Relaxed point defects in Sb3Te2S2 (C2/m)

Each is one defect in a periodic cell, named by the atoms that it adds and removes. Nearby atoms may have rearranged, and its site needn't be the most stable one. Unless it was free, the lattice is the bulk crystal's, which may come from another functional.

One Sb vacancy (S16Sb23Te16), relaxed in r2SCAN+rVV10:
55
Lattice="12.1014 0 6.7976 14.1434 8.8267 0.2342 -14.1434 8.8267 -0.2342" pbc="T T T"
Sb 0 4.322 0
Sb 0 8.827 0
Sb 0 13.331 0
Sb 7.02 6.592 0.17
Sb 7.02 11.061 0.17
Te -8.814 8.827 0.922
Te -1.762 6.483 1.094
Te -1.762 11.17 1.094
Te 5.18 4.365 1.232
Te 5.093 8.827 1.237
Te 5.18 13.288 1.232
Te 12.113 6.751 1.44
Te 12.113 10.903 1.44
Sb 2.988 6.693 1.603
Sb 2.988 10.961 1.603
Sb 2.86 2.128 1.759
Sb 10.101 4.626 1.805
Sb -4.089 8.827 1.76
Sb 9.93 8.827 1.786
Sb 10.101 13.028 1.805
Sb 2.86 15.526 1.759
S -5.628 6.877 2.207
S 1.495 8.827 2.208
S -5.628 10.777 2.207
S 1.335 4.087 2.301
S 1.335 13.566 2.301
S 8.362 6.471 2.421
S 8.362 11.183 2.421
S 15.489 8.827 2.472
S -3.388 8.827 4.326
S 3.74 6.471 4.376
S 3.74 11.183 4.376
S 10.766 4.087 4.496
S 10.766 13.566 4.496
S 17.73 6.877 4.591
S 10.607 8.827 4.589
S 17.73 10.777 4.591
Sb 9.241 2.128 5.039
Sb 2 4.626 4.993
Sb 2.171 8.827 5.012
Sb 16.19 8.827 5.038
Sb 2 13.028 4.993
Sb 9.241 15.526 5.039
Sb 9.113 6.693 5.195
Sb 9.113 10.961 5.195
Te -0.011 6.751 5.358
Te -0.011 10.903 5.358
Te 6.921 4.365 5.565
Te 7.008 8.827 5.561
Te 6.921 13.288 5.565
Te 13.864 6.483 5.703
Te 13.864 11.17 5.703
Te 20.916 8.827 5.876
Sb 5.082 6.592 6.627
Sb 5.082 11.061 6.627
